Relaxed point defects in Ba2Y3BSi2O12 (P21/m)

Each is one defect in a periodic cell, named by the atoms that it adds and removes. Nearby atoms may have rearranged, and its site needn't be the most stable one. Unless it was free, the lattice is the bulk crystal's, which may come from another functional.

F in place of one O atom (B4Ba8FO47Si8Y12, charge +1), relaxed in r2SCAN:
80
Lattice="4.9371 0 8.3845 4.4297 7.0145 -8.0915 -4.4297 7.0145 8.0915" pbc="T T T"
O 4.018 5.269 -4.427
O 3.094 8.768 -3.903
Si 1.82 8.768 -2.889
Ba 4.764 7.021 -2.679
Y 1.116 5.251 -1.882
O 1.9 7.484 -1.879
O 1.898 10.052 -1.879
Y 1.117 12.284 -1.884
O 1.845 3.018 -1.842
O 3.46 5.221 -1.34
O 6.62 7.486 -0.641
O 4.28 8.769 -0.531
Si 5.801 8.77 0.022
Y 2.179 1.751 0.058
O 0.131 5.187 0.068
Y 2.051 8.769 0.078
O 0.131 12.351 0.066
Si 3.595 5.239 0.263
O 5.109 5.272 0.831
O 2.812 3.93 0.924
O 2.775 6.524 0.911
O 2.776 11.01 0.911
O 5.93 8.771 1.627
Y 1.154 5.247 1.986
Y 1.155 12.293 1.983
O 7.477 6.564 2.185
Y 8.189 8.771 2.271
O 0.938 0.6 2.558
O 0.931 2.918 2.576
O 0.948 7.604 2.563
O 0.952 9.935 2.564
Ba 4.606 3.544 2.978
Ba 4.54 7.005 3
Ba 4.536 10.531 3.004
B 1.458 1.756 3.112
B 1.488 8.768 3.09
Si 7.535 5.276 3.197
O -0.416 5.26 3.667
O 2.392 8.767 4.14
O 2.329 1.751 4.206
O 2.559 5.264 4.193
O 6.264 5.279 4.203
O -1.319 8.772 4.216
O 2.559 12.278 4.193
O 5.345 8.768 4.721
Si -2.605 8.769 5.205
B 3.449 5.237 5.252
Ba 0.416 7.029 5.349
Ba 0.421 10.511 5.344
B 3.449 12.303 5.252
Ba 0.339 3.503 5.405
O 3.993 4.054 5.734
O 3.996 13.483 5.736
O 3.967 6.387 5.834
O 3.965 11.15 5.831
Y 3.684 1.754 6.207
O -2.578 7.502 6.245
Y 3.794 8.769 6.412
O -0.969 5.294 6.75
O 2.19 3.037 7.449
O 2.152 7.476 7.457
O -0.156 8.769 7.516
O 2.151 10.063 7.455
Si 1.356 8.77 8.103
F 4.781 1.756 8.304
Y 2.888 5.282 8.312
O 4.802 8.77 8.322
Y 2.887 12.255 8.312
Si -0.833 5.278 8.352
O 0.68 5.248 8.922
O -1.615 6.589 9.01
O 1.472 8.771 9.705
O 3.049 3.961 10.277
O 3.032 6.536 10.272
Y 3.818 8.77 10.277
O 3.036 11.004 10.272
Ba 0.177 6.98 11.064
Si 3.103 5.25 11.288
O 1.83 5.242 12.293
O 0.935 8.766 12.783

F in place of one O atom (B4Ba8FO47Si8Y12, charge -1), loosely relaxed in r2SCAN:
80
Lattice="4.9371 0 8.3845 4.4297 7.0145 -8.0915 -4.4297 7.0145 8.0915" pbc="T T T"
O 4.018 5.244 -4.422
O 3.067 8.775 -3.898
Si 1.804 8.771 -2.884
Ba 4.856 7.066 -2.817
Y 1.139 5.233 -1.89
O 1.858 7.488 -1.878
O 1.85 10.051 -1.874
Y 1.138 12.305 -1.892
O 1.898 3.049 -1.835
O 3.502 5.331 -1.358
O 6.629 7.476 -0.623
O 4.302 8.769 -0.592
O 0.119 5.229 0.047
Si 5.804 8.768 0.017
O 0.12 12.317 0.045
Y 2.068 8.77 0.066
Si 3.601 5.346 0.246
Y 2.209 1.754 0.27
O 5.103 5.31 0.846
O 2.771 4.072 0.873
O 2.791 6.629 0.913
O 2.789 10.91 0.91
O 5.907 8.769 1.624
Y -1.039 1.755 2.008
Y 1.126 5.252 1.962
Y 1.133 12.289 1.96
O 7.487 6.556 2.198
O 0.929 0.576 2.556
O 0.928 2.934 2.564
O 0.94 7.599 2.611
O 0.951 9.932 2.603
B 1.833 1.755 2.862
Ba 4.425 3.46 2.937
Ba 4.588 6.99 3.016
Ba 4.572 10.54 3.019
B 1.479 8.765 3.135
Si 7.534 5.254 3.201
O -0.422 5.282 3.674
O 2.55 5.284 4.213
O 6.272 5.257 4.21
O -1.305 8.778 4.241
O 2.369 8.766 4.195
O 2.558 12.26 4.205
O 2.353 1.751 4.319
O 5.336 8.768 4.713
Ba 0.44 3.462 5.271
B 3.459 5.265 5.258
Si -2.589 8.772 5.254
B 3.461 12.278 5.255
Ba 0.363 7.021 5.398
Ba 0.375 10.523 5.392
O 3.981 4.086 5.763
O 3.999 6.418 5.805
O 3.991 11.123 5.808
O 3.989 13.455 5.758
Y 3.657 1.752 6.158
O -2.523 7.472 6.246
Y 3.809 8.767 6.417
O -0.928 5.189 6.733
O 2.2 3.043 7.468
O 2.163 7.473 7.457
O 2.164 10.064 7.453
O -0.136 8.77 7.572
Si 1.383 8.77 8.129
F 4.798 1.753 8.281
Si -0.827 5.175 8.337
Y 2.881 5.247 8.319
O 4.802 8.768 8.345
Y 2.88 12.287 8.318
O 0.675 5.208 8.939
O -1.653 6.453 8.963
O 1.546 8.775 9.722
O 3.073 11.008 10.25
O 3.066 3.966 10.283
O 3.056 6.53 10.256
Y 3.821 8.769 10.306
Ba 0.015 7.062 11.025
Si 3.098 5.263 11.29
O 1.833 5.247 12.297
O 0.96 8.772 12.814

F in place of one O atom (B4Ba8FO47Si8Y12, atomic moments summing to 0.5 μB), loosely relaxed in r2SCAN:
80
Lattice="4.9371 0 8.3845 4.4297 7.0145 -8.0915 -4.4297 7.0145 8.0915" pbc="T T T"
O 4.009 5.256 -4.427
O 3.077 8.773 -3.905
Si 1.808 8.77 -2.892
Ba 4.804 7.038 -2.756
Y 1.123 5.237 -1.889
O 1.876 7.486 -1.886
O 1.871 10.053 -1.885
Y 1.123 12.301 -1.89
O 1.868 3.035 -1.826
O 3.475 5.288 -1.353
O 6.623 7.482 -0.638
O 4.292 8.769 -0.573
Si 5.801 8.769 0.014
O 0.117 5.214 0.055
Y 2.057 8.769 0.066
O 0.118 12.327 0.054
Y 2.198 1.754 0.192
Si 3.59 5.313 0.251
O 5.1 5.3 0.835
O 2.778 4.031 0.897
O 2.779 6.601 0.907
O 2.778 10.937 0.906
O 5.921 8.77 1.62
Y 1.136 5.265 1.972
Y 1.139 12.276 1.97
O 7.473 6.562 2.193
O 0.929 0.587 2.554
O 0.929 2.925 2.563
O 0.938 7.602 2.596
O 0.945 9.934 2.593
Ba 4.515 3.503 2.941
B 1.619 1.755 2.999
Ba 4.559 6.997 3.007
Ba 4.549 10.541 3.009
B 1.48 8.767 3.119
Si 7.525 5.264 3.197
O -0.424 5.271 3.667
O 2.553 5.274 4.193
O 6.256 5.261 4.201
O -1.319 8.775 4.238
O 2.379 8.766 4.172
O 2.554 12.269 4.193
O 2.313 1.751 4.268
O 5.336 8.768 4.712
B 3.45 5.246 5.248
Si -2.603 8.771 5.243
B 3.451 12.294 5.248
Ba 0.384 3.487 5.334
Ba 0.378 7.018 5.38
Ba 0.387 10.524 5.373
O 3.982 4.064 5.737
O 3.987 13.474 5.738
O 3.978 6.396 5.819
O 3.974 11.142 5.817
Y 3.676 1.753 6.19
O -2.555 7.488 6.259
Y 3.802 8.768 6.413
O -0.955 5.231 6.738
O 2.157 10.065 7.449
O 2.195 3.04 7.452
O 2.156 7.474 7.451
O -0.143 8.771 7.549
Si 1.374 8.771 8.115
F 4.786 1.755 8.298
Si -0.838 5.208 8.341
Y 2.879 5.27 8.312
O 4.796 8.769 8.336
Y 2.879 12.267 8.313
O 0.671 5.221 8.925
O -1.649 6.492 8.986
O 1.526 8.772 9.711
O 3.049 3.963 10.28
O 3.038 6.532 10.26
Y 3.818 8.77 10.297
O 3.046 11.007 10.257
Y 3.806 1.755 10.371
Ba 0.092 7.018 11.029
Si 3.093 5.258 11.288
O 1.823 5.254 12.291
O 0.945 8.769 12.802
